Relaxed surfaces of Ti2Ga (P63/mmc)

Miller indices refer to the conventional cell with roughly a = 4.5 Å, c = 5.5 Å. A slab's termination, or an adsorbate's site, needn't be the most stable one. Unless it was free, the lattice is the bulk crystal's, which may come from another functional.

A (11-20) slab (10 Ga and 20 Ti atoms, net moment 9.3 μB), relaxed in r2SCAN:
30
Lattice="5.4668 0 0 0 7.8275 0 0 0 23.7384" pbc="T T F"
Ti 1.332 1.231 7.349
Ga 4.062 1.429 7.273
Ga 1.405 6.398 7.273
Ti 4.135 6.597 7.349
Ti 0 3.914 7.51
Ti 2.733 3.914 7.511
Ti 0 0 9.5
Ti 2.733 0 9.58
Ga 1.392 2.583 9.617
Ti 4.131 2.618 9.628
Ti 1.336 5.21 9.628
Ga 4.074 5.245 9.617
Ti 1.341 1.301 11.869
Ga 4.08 1.285 11.869
Ti 0 3.914 11.869
Ti 2.733 3.914 11.869
Ga 1.387 6.542 11.869
Ti 4.126 6.527 11.869
Ga 1.392 2.583 14.122
Ti 4.131 2.618 14.111
Ti 1.336 5.21 14.111
Ga 4.074 5.245 14.122
Ti 0 0 14.239
Ti 2.733 0 14.158
Ti 0 3.914 16.228
Ti 2.733 3.914 16.227
Ti 1.332 1.231 16.389
Ti 4.135 6.597 16.389
Ga 4.062 1.429 16.466
Ga 1.405 6.398 16.466

A (0001) slab (4 Ga and 8 Ti atoms, net moment 1.7 μB), relaxed in r2SCAN with the first 6 atoms held:
12
Lattice="4.5192 0 0 -2.2596 3.9138 0 0 0 24.3132" pbc="T T F"
Ti 0 2.609 10.074
Ga 2.26 1.305 10.176
Ti 0 0 11.496
Ga 0 2.609 12.817
Ti 2.26 1.305 12.919
Ti 0 0 14.23
Ga 0 2.609 7.405
Ti 2.26 1.305 7.505
Ti 0 0 8.617
Ti 0 2.609 15.518
Ga 2.26 1.305 15.705
Ti 0 0 16.797

A (10-12) slab (10 Ga and 20 Ti atoms, net moment 8.2 μB), relaxed in r2SCAN:
30
Lattice="4.5192 0 0 0 9.5475 0 0 0 24.5022" pbc="T T F"
Ga 0 4.393 7.408
Ti 2.26 9.434 7.503
Ti 0 1.529 7.835
Ti 2.26 6.192 7.761
Ga 0 8.16 8.012
Ti 2.26 3.423 8.176
Ti 0 6.047 9.554
Ga 2.26 1.313 9.701
Ti 2.26 7.907 9.947
Ti 0 3.076 10.12
Ti 0 0.191 10.356
Ga 2.26 4.961 10.386
Ga 0 7.615 11.835
Ti 2.26 2.843 11.934
Ti 0 4.695 12.251
Ti 2.26 9.469 12.251
Ti 2.26 6.548 12.568
Ga 0 1.776 12.667
Ga 2.26 4.429 14.116
Ti 0 9.199 14.147
Ti 0 6.315 14.383
Ti 2.26 1.483 14.555
Ga 2.26 8.078 14.801
Ti 0 3.344 14.948
Ti 2.26 5.967 16.326
Ga 0 1.23 16.49
Ti 2.26 3.198 16.741
Ti 0 7.862 16.668
Ti 2.26 9.504 16.999
Ga 0 4.998 17.095

A (21-30) slab (28 Ga and 56 Ti atoms, net moment 26.5 μB), relaxed in r2SCAN:
84
Lattice="5.4668 0 0 0 23.9135 0 0 0 25.0548" pbc="T T F"
Ti 0.03 23.805 7.554
Ti 2.7 23.826 7.6
Ga 4.05 21.416 7.818
Ga 4.087 9.276 7.946
Ti 1.317 21.256 7.871
Ti 1.346 9.226 7.995
Ga 1.397 6.63 8.32
Ga 1.414 18.639 8.268
Ti 4.149 18.828 8.306
Ti 4.126 6.742 8.393
Ti 0.003 4.279 9.023
Ti 2.714 4.279 8.993
Ti 0 16.268 8.967
Ti 2.739 16.27 8.954
Ga 4.049 1.816 9.106
Ga 4.054 13.809 9.186
Ti 1.335 13.642 9.305
Ti 1.297 1.682 9.383
Ti 4.077 11.207 9.671
Ga 1.349 11.073 9.807
Ti 4.157 23.157 9.826
Ga 1.407 23.009 9.868
Ti 0.002 20.467 10.219
Ti 2.759 8.514 10.286
Ti 5.439 8.5 10.286
Ti 2.731 20.496 10.283
Ti 1.332 17.939 10.811
Ga 4.072 17.971 10.786
Ti 1.336 5.963 10.879
Ga 4.076 5.96 10.899
Ti 4.144 3.361 11.28
Ga 1.402 15.358 11.289
Ti 4.143 15.402 11.265
Ga 1.405 3.414 11.36
Ti 0.003 12.809 11.66
Ti 2.733 12.803 11.688
Ti 2.719 0.847 11.8
Ti 0.02 0.857 11.79
Ga 4.092 10.268 12.169
Ti 1.355 10.21 12.263
Ti 1.326 22.191 12.309
Ga 4.068 22.196 12.275
Ti 4.141 19.658 12.746
Ti 4.111 7.725 12.792
Ga 1.398 19.652 12.78
Ga 1.375 7.667 12.886
Ti 2.748 17.089 13.255
Ti 5.446 17.078 13.265
Ti 2.734 5.132 13.367
Ti 5.464 5.126 13.395
Ga 4.062 14.521 13.695
Ti 1.324 2.533 13.79
Ga 4.065 2.577 13.766
Ti 1.322 14.574 13.775
Ga 1.391 11.975 14.156
Ti 4.13 11.972 14.176
Ti 4.134 23.909 14.244
Ga 1.395 23.877 14.269
Ti 0.028 9.435 14.768
Ti 2.708 9.421 14.769
Ti 2.735 21.353 14.772
Ti 5.464 21.381 14.835
Ga 4.117 6.862 15.247
Ti 1.31 18.691 15.229
Ga 4.06 18.839 15.187
Ti 1.39 6.728 15.383
Ti 4.17 16.253 15.672
Ti 4.132 4.293 15.75
Ga 1.412 4.126 15.869
Ga 1.418 16.119 15.949
Ti 5.464 13.656 16.032
Ti 0 1.667 16.088
Ti 2.728 1.665 16.1
Ti 2.753 13.656 16.062
Ti 1.34 11.193 16.662
Ga 4.07 11.305 16.735
Ti 1.317 23.021 16.749
Ga 4.053 23.21 16.787
Ga 1.38 8.659 17.109
Ti 4.12 8.709 17.059
Ga 1.417 20.433 17.237
Ti 4.149 20.593 17.184
Ti 2.766 18.022 17.455
Ti 5.437 18.043 17.501
